Relaxed structures: P213 PtAl(110) on I-43d Y2C3(110)

3 cells of PtAl(110) on 2 of Y2C3(110), with [1-11] along [001]; the film is strained by −2.5% and −2.5% in the plane and +2.7% along its normal. The learned potential PET-MAD placed the film on the substrate, for up to three pairs of terminations. DFT then relaxed up to 6 Å on each side of the interface, with the rest of the substrate held and the rest of the film rigid, and the same atoms of each slab alone.

The strained slab of P213 PtAl(110) alone (48 Al and 48 Pt atoms), relaxed in r2SCAN+rVV10:
96
Lattice="4.7462 6.7121 0 -9.4923 6.7121 0 0 0 26.88" pbc="T T F"
Pt -7.199 5.453 6.804
Pt -2.453 5.453 6.804
Pt 2.293 5.453 6.804
Pt -1.618 1.374 7.323
Al -4.83 6.096 7.263
Al -0.084 6.096 7.263
Pt -6.364 8.086 7.323
Pt -1.618 8.086 7.323
Al -4.83 12.808 7.263
Al 0.74 2.101 7.794
Al -4.006 8.813 7.795
Al 0.74 8.813 7.794
Al -1.598 3.666 8.241
Al -6.345 10.378 8.241
Al -1.598 10.378 8.241
Pt -4.028 4.353 8.962
Pt 0.718 4.353 8.962
Al -7.234 6.483 9.046
Al -2.488 6.483 9.046
Al 2.259 6.483 9.046
Pt -4.028 11.066 8.962
Pt -0.104 0.379 9.773
Pt -4.85 7.091 9.773
Pt -0.104 7.091 9.773
Pt -2.546 2.098 10.138
Pt -7.292 8.81 10.138
Pt -2.546 8.81 10.138
Pt -6.357 4.767 10.725
Pt -1.611 4.767 10.725
Pt 3.135 4.767 10.725
Al -0.143 2.698 10.809
Al -4.889 9.41 10.809
Al -0.143 9.41 10.809
Al -3.972 5.399 11.46
Al 0.774 5.399 11.46
Al -3.972 12.111 11.46
Al -6.373 7.088 11.885
Al -1.627 7.088 11.885
Al 3.119 7.088 11.885
Al -2.51 3.116 12.54
Al -7.256 9.828 12.54
Al -2.51 9.828 12.54
Pt -8.735 7.74 12.574
Pt -3.989 7.74 12.574
Pt 0.757 7.74 12.574
Pt -4.898 3.741 13.227
Pt -0.152 3.741 13.227
Pt -4.898 10.454 13.227
Pt -7.276 5.431 13.666
Pt -2.53 5.431 13.666
Pt 2.217 5.431 13.666
Pt -1.609 1.423 14.305
Pt -6.355 8.134 14.305
Pt -1.609 8.134 14.305
Al -4.896 6.058 14.351
Al -0.149 6.058 14.351
Al -4.896 12.77 14.351
Al 0.761 2.072 15.006
Al -3.985 8.784 15.006
Al 0.761 8.784 15.006
Al -1.6 3.754 15.402
Al -6.346 10.466 15.402
Al -1.6 10.466 15.402
Pt -3.989 4.396 16.129
Pt 0.757 4.396 16.129
Al -7.271 6.47 16.083
Al -2.525 6.47 16.083
Al 2.221 6.47 16.083
Pt -3.989 11.108 16.129
Pt -0.167 0.371 16.741
Pt -4.913 7.083 16.741
Pt -0.167 7.083 16.741
Pt -2.477 2.088 17.123
Pt -7.223 8.8 17.123
Pt -2.477 8.8 17.123
Al -0.105 2.69 17.839
Al -4.851 9.402 17.839
Al -0.105 9.402 17.839
Pt -6.378 4.803 17.873
Pt -1.632 4.802 17.873
Pt 3.114 4.802 17.873
Al -3.957 5.502 18.639
Al 0.789 5.502 18.639
Al -3.957 12.214 18.639
Al -6.391 7.057 19.03
Al -1.644 7.057 19.03
Al 3.102 7.057 19.03
Pt 0.742 1.081 19.58
Al -2.43 3.082 19.608
Pt -4.004 7.793 19.58
Pt 0.742 7.793 19.58
Al -7.177 9.794 19.608
Al -2.43 9.794 19.608
Pt -4.804 3.705 20.083
Pt -0.058 3.705 20.083
Pt -4.804 10.417 20.083

The interface (48 Al, 48 C, 48 Pt and 32 Y atoms), relaxed in r2SCAN+rVV10:
176
Lattice="4.7462 6.7121 0 -9.4923 6.7121 0 0 0 40.32" pbc="T T F"
C -7.323 6.051 7.299
C -0.204 6.051 7.299
Y -5.449 7.494 7.425
Y 1.671 7.494 7.425
C -1.228 5.475 7.749
C -3.601 12.187 7.749
C -0.785 0.905 8.279
C -3.159 7.617 8.279
C -0.558 2.155 8.404
C -2.931 8.867 8.404
C -6.404 9.329 8.485
C 0.715 9.329 8.485
Y -3.277 5.229 9.026
Y -5.65 11.941 9.026
Y 0.207 4.308 9.517
Y -2.166 11.02 9.517
C -5.49 6.524 9.561
C 1.629 6.524 9.561
Y -8.086 7.643 9.555
Y -0.967 7.643 9.555
C -6.841 9.821 9.61
C 0.278 9.821 9.61
Y -2.169 2.066 10.355
Y -4.542 8.778 10.355
C -5.032 6.022 10.721
C 2.087 6.022 10.721
C -1.445 5.675 10.865
C -3.818 12.387 10.865
C -2.044 4.46 11.001
C -4.417 11.172 11.001
C 0.304 2.459 11.295
C -2.069 9.171 11.295
Y -4.541 3.734 11.944
Y 2.578 3.734 11.944
C 0.958 1.819 12.253
C -1.415 8.531 12.253
Y -6.648 6.712 12.521
Y -3.088 6.712 12.521
Y 0.472 6.712 12.521
Y 4.031 6.712 12.521
C -2.582 1.825 12.776
C -4.955 8.537 12.776
Y -0.946 3.682 13.099
Y -3.331 10.403 13.158
C 1.315 8.97 13.714
C -5.747 9.066 13.724
C -5.871 4.594 13.846
C 1.387 4.507 13.928
C -4.971 5.592 13.982
C 2.123 5.63 14.076
C -1.41 5.965 14.147
C -8.634 6.126 14.312
Y 1.402 1.984 14.834
Y -0.926 8.704 14.842
C -2.112 6.561 15.137
Y -4.522 7.723 15.311
Y -3.353 4.382 15.36
Y 2.547 7.715 15.446
C -9.163 6.494 15.511
Y -5.741 11.079 15.518
C -0.938 3.126 15.648
C -3.286 9.812 15.667
Y 0.289 5.344 15.917
Y -6.881 5.356 15.98
C -0.154 2.751 16.685
C -6.313 8.711 16.703
C -2.504 9.589 16.747
C 0.848 9.088 16.758
C 0.374 7.836 16.928
C -4.791 5.507 17.097
C 2.44 5.497 17.389
Y -1.923 6.979 17.551
C -3.689 5.31 17.787
C -6.493 8.092 17.83
Y 0.021 0.257 17.897
C -5.993 11.545 18.025
Y -2.002 3.367 18.201
Y 1.51 3.449 18.369
Y -4.455 9.681 18.436
Y -0.717 10.062 18.394
Al 1.152 6.695 18.665
Pt -6.739 7.759 19.712
Pt -0.616 5.331 19.84
Al -3.393 5.697 19.829
Pt 2.902 7.823 19.938
Al -7.905 5.623 20.032
Pt -1.98 7.855 20.058
Pt -5.599 11.89 20.203
Pt -5.638 5.085 20.787
Pt -3.273 3.449 20.918
Pt -3.2 10.097 21.016
Pt 1.501 3.558 21.097
Al -0.877 3.022 21.359
Pt 0.549 7.402 21.424
Pt 0.508 0.774 21.529
Pt -4.285 7.436 21.525
Al -5.667 9.544 21.517
Al -0.849 9.474 21.687
Al 2.919 6.718 22.212
Al -1.792 6.678 22.26
Al -6.626 6.845 22.283
Al 0.518 5.188 22.624
Al -4.226 11.837 22.653
Al -4.151 5.1 22.768
Al -3.261 2.316 23.283
Al 1.442 2.363 23.333
Al -3.301 9.036 23.345
Pt -1.78 4.416 23.373
Pt 2.954 4.457 23.399
Pt -1.848 11.152 23.468
Pt -0.888 1.725 23.993
Pt -0.882 8.441 24.026
Pt -5.65 8.453 24.025
Pt 1.475 6.747 24.463
Pt -8.031 6.756 24.479
Pt -3.262 6.756 24.491
Pt -4.179 4.03 25.125
Pt 0.557 4.037 25.101
Al 3.829 6.14 25.148
Pt -4.199 10.757 25.12
Al -5.659 6.132 25.161
Al -0.907 6.119 25.157
Al -1.823 3.381 25.801
Al -6.569 10.093 25.801
Al -1.823 10.093 25.801
Al 0.555 1.719 26.225
Al -4.191 8.431 26.225
Al 0.555 8.431 26.225
Al -8.034 5.687 26.88
Al -3.288 5.687 26.88
Al 1.458 5.687 26.88
Pt -6.556 7.775 26.913
Pt -1.81 7.775 26.913
Pt 2.936 7.775 26.913
Pt -5.646 5.061 27.567
Pt -0.9 5.061 27.567
Pt -5.646 11.774 27.567
Pt -3.272 3.362 27.979
Pt 1.474 3.362 27.979
Pt -3.272 10.074 27.979
Pt -8.934 7.368 28.639
Pt -4.188 7.368 28.639
Pt 0.558 7.368 28.639
Al -0.902 2.741 28.667
Al -5.648 9.453 28.667
Al -0.902 9.453 28.667
Al -6.573 6.723 29.354
Al -1.827 6.723 29.354
Al 2.919 6.723 29.354
Al -4.166 5.065 29.739
Al 0.58 5.065 29.739
Al -4.166 11.777 29.739
Al 1.483 2.288 30.373
Pt -1.808 4.393 30.402
Pt 2.938 4.393 30.402
Al -3.263 9 30.373
Al 1.483 9 30.373
Pt -1.808 11.105 30.402
Pt -0.876 1.671 31.124
Pt -5.622 8.383 31.124
Pt -0.876 8.383 31.124
Pt -7.922 6.68 31.664
Pt -3.176 6.68 31.664
Pt 1.57 6.68 31.664
Pt -4.172 4.065 32.242
Pt 0.574 4.065 32.242
Al -5.594 6.101 32.176
Al -0.848 6.101 32.176
Al 3.898 6.101 32.176
Pt -4.172 10.777 32.242
Al -1.772 3.429 32.775
Al -6.518 10.141 32.775
Al -1.772 10.141 32.775
Al 0.883 1.784 33.074
Al -3.863 8.496 33.074
Al 0.883 8.496 33.074

The strained slab of P213 PtAl(110) alone (48 Al and 48 Pt atoms), relaxed in r2SCAN+rVV10:
96
Lattice="4.7462 6.7121 0 -9.4923 6.7121 0 0 0 26.88" pbc="T T F"
Al -7.818 5.744 6.81
Al -3.072 5.744 6.81
Al 1.674 5.744 6.81
Pt -6.444 7.793 7.032
Pt -1.698 7.794 7.032
Pt 3.048 7.793 7.032
Pt -5.399 5.208 7.498
Pt -0.653 5.208 7.498
Pt -5.399 11.92 7.498
Pt -3.013 3.462 7.841
Pt 1.733 3.462 7.841
Pt -3.013 10.174 7.841
Al -0.657 2.897 8.435
Al -5.403 9.609 8.435
Al -0.657 9.609 8.436
Pt -8.712 7.514 8.541
Pt -3.966 7.514 8.541
Pt 0.78 7.514 8.541
Al -6.299 6.827 9.261
Al -1.553 6.827 9.261
Al 3.193 6.827 9.261
Al -3.943 5.149 9.607
Al 0.803 5.149 9.607
Al -3.943 11.862 9.607
Al -3.05 2.452 10.249
Al 1.696 2.452 10.249
Al -3.05 9.165 10.249
Pt -6.31 4.524 10.366
Pt -1.564 4.524 10.366
Pt 3.183 4.524 10.366
Pt -0.662 1.835 10.941
Pt -5.408 8.547 10.941
Pt -0.662 8.547 10.941
Pt -7.796 6.842 11.406
Pt -3.05 6.842 11.406
Pt 1.696 6.842 11.406
Pt -3.951 4.129 12.053
Pt 0.795 4.129 12.053
Al -5.428 6.226 12.106
Al -0.682 6.226 12.106
Al 4.064 6.226 12.106
Pt -3.951 10.841 12.053
Al -1.588 3.474 12.739
Al -6.335 10.186 12.739
Al -1.588 10.186 12.739
Al 0.79 1.812 13.163
Al -3.957 8.524 13.163
Al 0.79 8.524 13.163
Al -7.8 5.78 13.818
Al -3.054 5.78 13.818
Al 1.692 5.78 13.818
Pt -1.575 1.156 13.852
Pt -6.322 7.868 13.852
Pt -1.575 7.868 13.852
Pt -5.412 5.154 14.505
Pt -0.666 5.154 14.505
Pt -5.412 11.866 14.505
Pt -3.038 3.455 14.917
Pt 1.709 3.455 14.917
Pt -3.038 10.167 14.917
Al -0.667 2.834 15.605
Pt -8.7 7.46 15.578
Pt -3.954 7.46 15.578
Pt 0.792 7.46 15.578
Al -5.413 9.546 15.605
Al -0.667 9.546 15.605
Al -6.339 6.816 16.292
Al -1.593 6.816 16.292
Al 3.153 6.816 16.292
Al -3.931 5.157 16.677
Al 0.815 5.157 16.677
Al -3.931 11.869 16.677
Al -3.028 2.381 17.312
Pt -6.32 4.485 17.341
Pt -1.574 4.485 17.341
Pt 3.172 4.485 17.341
Al -7.775 9.093 17.312
Al -3.028 9.093 17.312
Pt -0.642 1.764 18.062
Pt -5.388 8.476 18.062
Pt -0.642 8.476 18.062
Pt -7.688 6.773 18.602
Pt -2.941 6.773 18.602
Pt 1.805 6.773 18.602
Al -5.36 6.194 19.115
Al -0.614 6.194 19.115
Al 4.133 6.194 19.115
Pt -3.938 4.157 19.18
Pt 0.808 4.157 19.18
Pt -3.938 10.87 19.18
Al -1.537 3.522 19.714
Al -6.283 10.234 19.714
Al -1.537 10.234 19.714
Al 1.118 1.876 20.012
Al -3.628 8.588 20.012
Al 1.118 8.588 20.012

The interface (48 Al, 48 C, 48 Pt and 32 Y atoms), relaxed in r2SCAN+rVV10:
176
Lattice="4.7462 6.7121 0 -9.4923 6.7121 0 0 0 40.32" pbc="T T F"
C -7.323 6.051 7.328
C -0.204 6.051 7.328
Y -5.449 7.494 7.454
Y 1.671 7.494 7.454
C -1.228 5.475 7.778
C -3.601 12.187 7.778
C -0.785 0.905 8.308
C -3.159 7.617 8.308
C -0.558 2.155 8.433
C -2.931 8.867 8.433
C -6.404 9.329 8.514
C 0.715 9.329 8.514
Y -3.277 5.229 9.055
Y -5.65 11.941 9.055
Y 0.207 4.308 9.545
Y -2.166 11.02 9.545
C -5.49 6.524 9.589
C 1.629 6.524 9.589
Y -8.086 7.643 9.584
Y -0.967 7.643 9.584
C -6.841 9.821 9.639
C 0.278 9.821 9.639
Y -2.169 2.066 10.383
Y -4.542 8.778 10.383
C -5.032 6.022 10.75
C 2.087 6.022 10.75
C -1.445 5.675 10.894
C -3.818 12.387 10.894
C -2.044 4.46 11.029
C -4.417 11.172 11.029
C 0.304 2.459 11.323
C -2.069 9.171 11.323
Y -4.541 3.734 11.972
Y 2.578 3.734 11.972
C 0.958 1.819 12.282
C -1.415 8.531 12.282
Y -6.648 6.712 12.549
Y -3.088 6.712 12.549
Y 0.472 6.712 12.549
Y 4.031 6.712 12.549
C -2.582 1.825 12.805
C -4.955 8.537 12.805
Y -3.345 10.407 13.13
Y -0.959 3.697 13.17
C 1.316 8.993 13.739
C -5.776 9.089 13.732
C -5.88 4.524 13.876
C 1.313 4.575 13.903
C -5.018 5.532 14.095
C 2.107 5.645 14.057
C -1.46 6.008 14.21
C -3.895 12.598 14.283
Y 1.411 1.998 14.88
Y -0.93 8.727 14.868
C -9.263 6.59 15.256
C -2.075 6.576 15.27
Y -4.708 7.702 15.327
Y 2.578 7.739 15.434
Y -5.751 11.093 15.42
Y -3.305 4.417 15.563
C -0.879 3.166 15.681
Y -6.833 5.351 16.039
Y 0.257 5.46 16.004
C -3.247 9.539 15.996
C 0.872 9.081 16.744
C -0.174 2.978 16.797
C -6.316 9.065 16.776
C -6.748 7.805 16.936
C -2.257 9.733 16.89
C 2.412 5.52 17.136
C 0.454 7.89 17.066
C -4.65 5.56 17.312
Y -2.607 7.205 17.479
C 3.506 5.158 17.837
Y -9.196 7.074 17.789
C -3.568 5.073 18.07
Y 1.702 3.415 18.337
Y -4.311 10.045 18.288
Al -5.708 6.651 18.628
Y -0.593 10.113 18.57
Al 0.029 6.83 18.779
Y -1.508 4.125 18.886
Pt -3.137 12.18 19.843
Al 3.72 5.302 19.869
Pt -3.667 5.564 20.212
Al -2.167 7.549 20.381
Al 2.472 7.689 20.406
Pt -4.653 8.233 20.367
Pt 0.062 1.6 20.468
Pt 1.189 5.562 20.462
Al -7.084 7.709 20.522
Pt 0.145 8.239 20.952
Pt -6.835 10.026 21.243
Pt -2.224 9.882 21.266
Pt -2.284 3.226 21.423
Al 0.177 3.747 21.913
Al -4.613 3.869 21.948
Al -4.482 10.541 21.884
Pt -6.071 5.919 21.982
Pt -1.283 5.876 22.052
Pt 3.486 5.973 22.19
Al -3.716 6.587 22.646
Al -8.412 6.601 22.662
Al 1.032 6.6 22.794
Al -5.991 8.265 23.03
Al -1.267 1.583 23.097
Al -1.324 8.252 23.1
Pt 1.101 2.202 23.726
Al -2.215 10.991 23.711
Al -2.223 4.293 23.79
Al 2.546 4.264 23.774
Pt -3.69 8.897 23.753
Pt 1.042 8.924 23.8
Pt -4.62 4.908 24.421
Pt 0.155 4.887 24.447
Pt -4.567 11.612 24.436
Pt -6.965 6.613 24.876
Pt -2.23 6.591 24.874
Pt 2.526 6.594 24.922
Pt -1.297 2.594 25.508
Pt -6.043 9.306 25.508
Pt -1.297 9.306 25.508
Al 0.163 0.518 25.554
Al -4.583 7.23 25.554
Al 0.163 7.23 25.554
Al -3.663 3.237 26.202
Al 1.083 3.237 26.202
Al -3.663 9.949 26.202
Al -6.041 4.899 26.626
Al -1.295 4.899 26.626
Al 3.451 4.899 26.626
Pt -3.676 5.555 27.314
Pt 1.07 5.555 27.314
Al -6.944 7.643 27.281
Al -2.198 7.643 27.281
Al 2.548 7.643 27.281
Pt -3.676 12.268 27.314
Pt 0.161 1.549 27.952
Pt -4.585 8.261 27.952
Pt 0.161 8.261 27.952
Pt -2.212 3.257 28.381
Pt -6.958 9.969 28.381
Pt -2.212 9.969 28.381
Pt -6.037 5.944 29.026
Pt -1.291 5.944 29.026
Pt 3.455 5.944 29.026
Al -4.584 3.888 29.083
Al 0.162 3.888 29.083
Al -4.584 10.6 29.083
Al -8.409 6.573 29.754
Al -3.663 6.573 29.754
Al 1.083 6.573 29.754
Al -1.306 1.548 30.123
Al -6.052 8.26 30.123
Al -1.306 8.26 30.123
Pt 1.079 2.235 30.72
Pt -3.668 8.947 30.72
Pt 1.079 8.947 30.72
Al -2.186 4.353 30.895
Al 2.561 4.353 30.895
Al -2.186 11.065 30.895
Pt -4.594 4.945 31.598
Pt 0.152 4.945 31.598
Pt -4.594 11.657 31.598
Pt -7.002 6.668 31.904
Pt -2.256 6.668 31.904
Pt 2.49 6.667 31.904
Pt -1.225 2.572 32.514
Pt -5.971 9.284 32.514
Pt -1.225 9.284 32.514
Al 0.15 0.506 32.555
Al -4.596 7.219 32.555
Al 0.15 7.219 32.555
Al -3.589 3.216 33.072
Al 1.158 3.216 33.072
Al -3.589 9.928 33.072

The strained slab of P213 PtAl(110) alone (48 Al and 48 Pt atoms), relaxed in r2SCAN+rVV10:
96
Lattice="4.7462 6.7121 0 -9.4923 6.7121 0 0 0 26.88" pbc="T T F"
Al -5.974 4.931 6.719
Al -1.228 4.932 6.719
Al -5.974 11.643 6.719
Pt -3.621 5.537 7.327
Pt 1.125 5.537 7.327
Al -7 7.631 7.288
Al -2.253 7.632 7.287
Al 2.493 7.632 7.288
Pt -3.621 12.249 7.327
Pt 0.101 1.464 7.964
Pt -4.646 8.176 7.964
Pt 0.101 8.176 7.964
Pt -2.252 3.209 8.273
Pt -6.998 9.921 8.273
Pt -2.252 9.921 8.273
Al -4.583 3.783 8.969
Al 0.163 3.783 8.969
Al -4.583 10.495 8.969
Pt -6.045 5.895 9.102
Pt -1.299 5.895 9.102
Pt 3.447 5.895 9.102
Al -8.424 6.58 9.7
Al -3.677 6.58 9.7
Al 1.069 6.58 9.7
Al -1.307 1.563 10.102
Al -6.053 8.275 10.102
Al -1.307 8.275 10.102
Pt 1.068 2.186 10.82
Al -2.227 4.257 10.774
Al 2.519 4.257 10.774
Pt -3.678 8.898 10.82
Pt 1.068 8.898 10.82
Al -2.227 10.969 10.774
Pt -4.606 4.89 11.438
Pt 0.141 4.89 11.438
Pt -4.605 11.602 11.438
Pt -6.964 6.585 11.895
Pt -2.217 6.585 11.895
Pt 2.529 6.585 11.895
Pt -1.294 2.588 12.533
Pt -6.04 9.301 12.533
Pt -1.294 9.301 12.533
Al 0.166 0.512 12.578
Al -4.58 7.224 12.578
Al 0.166 7.224 12.578
Al -3.66 3.232 13.226
Al 1.086 3.231 13.226
Al -3.66 9.944 13.226
Al -6.038 4.894 13.65
Al -1.292 4.894 13.65
Al 3.454 4.894 13.65
Pt -3.673 5.55 14.339
Pt 1.073 5.55 14.339
Al -6.941 7.638 14.306
Al -2.195 7.638 14.306
Al 2.552 7.638 14.306
Pt -3.673 12.262 14.339
Pt 0.164 1.543 14.977
Pt -4.582 8.256 14.977
Pt 0.164 8.256 14.977
Pt -2.209 3.251 15.406
Pt -6.955 9.963 15.406
Pt -2.209 9.963 15.406
Al -4.581 3.882 16.108
Al 0.165 3.882 16.108
Pt -6.034 5.938 16.051
Pt -1.288 5.938 16.051
Pt 3.458 5.938 16.051
Al -4.581 10.594 16.108
Al -8.406 6.567 16.779
Al -3.66 6.567 16.779
Al 1.086 6.567 16.779
Al -1.303 1.543 17.148
Al -6.049 8.255 17.148
Al -1.303 8.255 17.148
Pt 1.082 2.229 17.745
Pt -3.665 8.941 17.745
Pt 1.082 8.941 17.745
Al -2.183 4.347 17.919
Al 2.564 4.347 17.919
Al -2.182 11.059 17.919
Pt -4.591 4.939 18.622
Pt 0.155 4.939 18.622
Pt -4.591 11.651 18.622
Pt -6.999 6.662 18.929
Pt -2.253 6.662 18.929
Pt 2.493 6.662 18.929
Pt -1.222 2.566 19.539
Pt -5.968 9.278 19.539
Pt -1.222 9.278 19.539
Al 0.153 0.501 19.58
Al -4.593 7.213 19.58
Al 0.153 7.213 19.58
Al -3.586 3.211 20.096
Al 1.161 3.211 20.096
Al -3.586 9.923 20.096
